Relaxed structures: Fm-3m MgS(100) on C2/m SrBi2O4(100)

6 cells of MgS(100) on 3 of SrBi2O4(100), with [011] along [011]; the film is strained by +1.6% and −3.9% in the plane and +0.9% along its normal. The learned potential PET-MAD placed the film on the substrate, for up to three pairs of terminations. DFT then relaxed up to 6 Å on each side of the interface, with the rest of the substrate held and the rest of the film rigid, and the same atoms of each slab alone.

The interface (24 Bi, 42 Mg, 48 O, 42 S and 12 Sr atoms), relaxed in r2SCAN+rVV10:
168
Lattice="4.3374 6.0357 0 -8.6748 6.0357 0 0 0 50.4" pbc="T T F"
Bi -2.168 3.102 7.657
Bi 2.169 3.102 7.657
Bi -2.168 9.137 7.657
O -4.334 3.734 7.955
O 0.003 3.734 7.955
O -6.504 5.21 8.001
O -2.167 5.21 8.001
O 2.171 5.21 8.001
O -4.334 9.77 7.955
Bi -4.338 5.894 8.083
Bi -0.001 5.894 8.083
Bi -4.338 11.93 8.083
O -2.166 2.382 9.552
O -6.504 8.418 9.552
O -2.166 8.418 9.552
O -4.337 5.843 10.096
O 0.001 5.843 10.096
O -4.337 11.879 10.096
Sr -4.336 3.428 10.716
Sr 0.001 3.428 10.716
Sr -4.336 9.464 10.716
Sr -6.505 6.593 11.238
Sr -2.167 6.593 11.238
Sr 2.17 6.593 11.238
O -2.169 4.189 11.866
O 2.169 4.189 11.866
O -2.169 10.224 11.866
O 0 1.597 12.405
O -4.337 7.633 12.405
O 0 7.633 12.405
Bi -2.169 4.112 13.88
Bi 2.169 4.112 13.88
Bi -2.169 10.148 13.88
O -4.337 4.797 14.027
O 0 4.797 14.027
O -6.506 6.28 14.033
O -2.169 6.28 14.033
O 2.169 6.28 14.033
O -4.337 10.832 14.027
Bi 0 0.891 14.32
Bi -4.337 6.927 14.32
Bi 0 6.927 14.32
Bi -4.337 3.786 17.208
Bi 0 3.786 17.208
Bi -4.337 9.822 17.208
O -2.169 4.433 17.495
O 2.169 4.433 17.495
O -4.337 5.916 17.501
O 0 5.916 17.501
O -2.169 10.468 17.495
O -4.337 11.951 17.501
Bi -6.506 6.6 17.647
Bi -2.169 6.6 17.647
Bi 2.169 6.6 17.647
O -4.337 3.08 19.122
O 0 3.08 19.122
O -4.337 9.115 19.122
O -6.502 6.523 19.648
O -2.18 6.501 19.654
O 2.175 6.486 19.656
Sr -2.167 4.116 20.304
Sr 2.181 4.102 20.337
Sr -2.195 10.146 20.282
Sr 0 1.242 20.756
Sr -4.354 7.219 20.793
Sr -0.002 7.271 20.778
O 0.038 4.866 21.363
O -4.437 4.819 21.465
O -4.126 11.084 21.715
O -2.182 8.301 21.887
O -2.016 2.28 21.992
O -6.679 8.204 22.018
O -2.166 5.467 23.328
Bi 0.01 4.786 23.371
O -4.383 6.939 23.441
Bi -4.266 4.781 23.481
O 2.21 5.54 23.464
O -0.022 6.962 23.47
Bi -4.362 10.881 23.731
Bi -2.188 7.58 23.774
Bi -2.267 1.598 23.905
Bi -6.419 7.659 23.999
O -6.414 5.457 24.416
O -0.027 0.892 24.494
Mg -6.128 5.137 26.47
Mg -0.206 1.048 26.614
S -3.494 5.639 26.839
S -0.621 3.601 26.878
S -1.305 8.666 26.936
S 1.536 6.602 26.962
S -4.28 10.574 26.975
Mg -0.977 6.12 27.148
S -6.383 7.629 27.094
Mg -3.141 3.121 27.203
Mg 1.889 4.102 27.22
Mg -3.856 8.11 27.232
S -0.273 1.088 29.612
Mg -0.603 3.572 29.596
S -6.03 5.103 29.644
Mg -3.557 5.616 29.602
S -0.989 6.117 29.632
Mg 1.583 6.617 29.614
Mg -6.44 7.572 29.649
Mg -1.341 8.672 29.607
Mg -4.191 10.686 29.598
S -3.137 3.11 29.662
S 1.912 4.098 29.683
S -3.863 8.131 29.683
Mg -0.256 1.086 32.254
Mg -3.148 3.098 32.254
S -0.618 3.601 32.254
Mg 1.913 4.104 32.254
Mg -6.039 5.11 32.254
S -3.509 5.613 32.254
Mg -0.979 6.116 32.254
S 1.551 6.619 32.254
S -6.401 7.625 32.254
Mg -3.87 8.128 32.254
S -1.34 8.631 32.254
S -4.232 10.643 32.254
S -0.256 1.086 34.867
S -3.148 3.098 34.867
Mg -0.618 3.601 34.867
S 1.913 4.104 34.867
S -6.039 5.11 34.867
Mg -3.509 5.613 34.867
S -0.979 6.116 34.867
Mg 1.551 6.619 34.867
Mg -6.401 7.625 34.867
S -3.87 8.128 34.867
Mg -1.34 8.631 34.867
Mg -4.232 10.643 34.867
Mg -0.256 1.086 37.48
Mg -3.148 3.098 37.48
S -0.618 3.601 37.48
Mg 1.913 4.104 37.48
Mg -6.039 5.11 37.48
S -3.509 5.613 37.48
Mg -0.979 6.116 37.48
S 1.551 6.619 37.48
S -6.401 7.625 37.48
Mg -3.87 8.128 37.48
S -1.34 8.631 37.48
S -4.232 10.643 37.48
S -0.256 1.085 40.06
S -3.148 3.097 40.06
Mg -0.617 3.602 40.144
S 1.912 4.103 40.06
S -6.04 5.109 40.06
Mg -3.509 5.614 40.144
S -0.979 6.115 40.06
Mg 1.552 6.619 40.144
Mg -6.4 7.625 40.144
S -3.871 8.127 40.06
Mg -1.34 8.631 40.144
Mg -4.232 10.643 40.144
Mg -0.257 1.088 42.58
Mg -3.149 3.1 42.58
Mg 1.911 4.106 42.58
Mg -6.04 5.112 42.58
Mg -0.98 6.117 42.58
Mg -3.872 8.129 42.58
S -0.618 3.6 42.769
S -3.51 5.612 42.769
S 1.551 6.618 42.769
S -6.401 7.624 42.769
S -1.341 8.63 42.769
S -4.232 10.642 42.769

The strained slab of Fm-3m MgS(100) alone (42 Mg and 42 S atoms), relaxed in r2SCAN+rVV10:
84
Lattice="4.3374 6.0357 0 -8.6748 6.0357 0 0 0 30.24" pbc="T T F"
S -0.619 3.612 7.202
S -3.511 5.624 7.202
S 1.549 6.63 7.202
S -6.402 7.636 7.202
S -1.342 8.641 7.202
S -4.234 10.653 7.202
Mg -0.258 1.097 7.396
Mg -3.15 3.109 7.396
Mg 1.911 4.115 7.396
Mg -6.041 5.121 7.396
Mg -0.981 6.127 7.396
Mg -3.873 8.139 7.396
Mg -0.619 3.612 9.845
Mg -3.51 5.624 9.845
Mg 1.55 6.63 9.845
Mg -6.402 7.636 9.845
Mg -1.342 8.642 9.845
Mg -4.233 10.654 9.845
S -0.257 1.097 9.912
S -3.149 3.109 9.912
S 1.911 4.115 9.912
S -6.041 5.121 9.912
S -0.98 6.127 9.912
S -3.872 8.139 9.912
Mg -0.257 1.098 12.507
Mg -3.148 3.11 12.507
S -0.618 3.613 12.507
Mg 1.912 4.116 12.507
Mg -6.04 5.122 12.507
S -3.51 5.625 12.507
Mg -0.98 6.128 12.507
S 1.551 6.631 12.507
S -6.401 7.637 12.507
Mg -3.871 8.14 12.507
S -1.341 8.643 12.507
S -4.233 10.655 12.507
S -0.257 1.098 15.12
S -3.148 3.11 15.12
Mg -0.618 3.613 15.12
S 1.912 4.116 15.12
S -6.04 5.122 15.12
Mg -3.51 5.625 15.12
S -0.98 6.128 15.12
Mg 1.551 6.631 15.12
Mg -6.401 7.637 15.12
S -3.871 8.14 15.12
Mg -1.341 8.643 15.12
Mg -4.233 10.655 15.12
Mg -0.257 1.098 17.733
Mg -3.148 3.11 17.733
S -0.618 3.613 17.733
Mg 1.912 4.116 17.733
Mg -6.04 5.122 17.733
S -3.51 5.625 17.733
Mg -0.98 6.128 17.733
S 1.551 6.631 17.733
S -6.401 7.637 17.733
Mg -3.871 8.14 17.733
S -1.341 8.643 17.733
S -4.233 10.655 17.733
S -0.257 1.097 20.312
S -3.149 3.109 20.312
S 1.912 4.115 20.312
S -6.04 5.121 20.312
S -0.98 6.127 20.312
S -3.871 8.139 20.312
Mg -0.618 3.613 20.397
Mg -3.509 5.625 20.397
Mg 1.551 6.631 20.397
Mg -6.401 7.637 20.397
Mg -1.341 8.643 20.397
Mg -4.232 10.655 20.397
Mg -0.258 1.099 22.833
Mg -3.15 3.111 22.833
Mg 1.911 4.117 22.833
Mg -6.041 5.123 22.833
Mg -0.981 6.129 22.833
Mg -3.872 8.141 22.833
S -0.619 3.612 23.022
S -3.51 5.624 23.022
S 1.55 6.63 23.022
S -6.402 7.636 23.022
S -1.342 8.642 23.022
S -4.233 10.654 23.022
